Relaxed crystal structures

BiCuSCl2 (Cmcm), relaxed in r2SCAN:
{"group": "Cmcm", "cell": {"a": 4.04, "b": 12.805, "c": 8.482}, "sites": [["Bi", "4c", 0, 0.2971, 0.25], ["Cu", "4a", 0, 0, 0], ["S", "4c", 0, 0.9365, 0.25], ["Cl", "8f", 0, 0.3528, 0.5623]]}

CaIrO3 (Cmcm), no spin, relaxed in r2SCAN:
{"group": "Cmcm", "cell": {"a": 3.174, "b": 9.759, "c": 7.269}, "sites": [["Ir", "4a", 0, 0, 0], ["Ca", "4c", 0, 0.2482, 0.25], ["O", "4c", 0, 0.9255, 0.25], ["O", "8f", 0, 0.6269, 0.4512]]}

RbAu4 (Cmcm), relaxed in r2SCAN:
{"group": "Cmcm", "cell": {"a": 4.781, "b": 12.25, "c": 10.875}, "sites": [["Au", "4a", 0, 0, 0], ["Au", "4c", 0, 0.0263, 0.25], ["Rb", "4c", 0, 0.7625, 0.25], ["Au", "8f", 0, 0.5038, 0.1247]]}

CsAu4 (Cmcm), relaxed in r2SCAN:
{"group": "Cmcm", "cell": {"a": 4.788, "b": 12.843, "c": 10.907}, "sites": [["Au", "4a", 0, 0, 0], ["Au", "4c", 0, 0.021, 0.25], ["Cs", "4c", 0, 0.7601, 0.25], ["Au", "8f", 0, 0.5026, 0.1247]]}

KHg4 (Cmcm), relaxed in r2SCAN:
{"group": "Cmcm", "cell": {"a": 5.866, "b": 9.365, "c": 11.114}, "sites": [["Hg", "4a", 0, 0, 0], ["Hg", "4c", 0, 0.0798, 0.25], ["K", "4c", 0, 0.7266, 0.25], ["Hg", "8f", 0, 0.3732, 0.0967]]}

KAu4 (Cmcm), relaxed in r2SCAN:
{"group": "Cmcm", "cell": {"a": 4.746, "b": 11.65, "c": 10.907}, "sites": [["Au", "4a", 0, 0, 0], ["Au", "4c", 0, 0.0399, 0.25], ["K", "4c", 0, 0.7734, 0.25], ["Au", "8f", 0, 0.5138, 0.1242]]}

KPt3Si (Cmcm), relaxed in r2SCAN:
{"group": "Cmcm", "cell": {"a": 4.294, "b": 12.064, "c": 9.67}, "sites": [["Si", "4a", 0, 0, 0], ["Pt", "4c", 0, -0.0285, 0.25], ["K", "4c", 0, 0.702, 0.25], ["Pt", "8f", 0, 0.4378, 0.1109]]}

RbAu3Tl (Cmcm), relaxed in r2SCAN:
{"group": "Cmcm", "cell": {"a": 4.891, "b": 12.371, "c": 11.177}, "sites": [["Tl", "4a", 0, 0, 0], ["Au", "4c", 0, 0.0212, 0.25], ["Rb", "4c", 0, 0.7514, 0.25], ["Au", "8f", 0, 0.4914, 0.127]]}
